Relaxed surfaces of PbS2 (I4/mcm)

Miller indices refer to the conventional cell with roughly a = 6.1 Å, c = 7.6 Å. A slab's termination, or an adsorbate's site, needn't be the most stable one. Unless it was free, the lattice is the bulk crystal's, which may come from another functional.

A (001) slab (8 Pb and 16 S atoms), relaxed in r2SCAN+rVV10:
24
Lattice="6.1229 0 0 0 6.1229 0 0 0 29.4053" pbc="T T F"
Pb 0 0 7.551
S 2.255 0.654 9.102
S 5.469 2.255 9.102
S 0.654 3.868 9.102
S 3.868 5.469 9.102
Pb 3.061 3.061 10.736
Pb 0 0 11.149
S 3.716 0.808 12.811
S 0.808 2.407 12.811
S 5.315 3.716 12.811
S 2.407 5.315 12.811
Pb 3.061 3.061 14.646
Pb 0 0 14.759
S 2.253 0.655 16.595
S 5.468 2.253 16.595
S 0.655 3.869 16.595
S 3.869 5.468 16.595
Pb 3.061 3.061 18.256
Pb 0 0 18.67
S 3.715 0.806 20.303
S 0.806 2.407 20.303
S 5.317 3.715 20.303
S 2.407 5.317 20.303
Pb 3.061 3.061 21.855
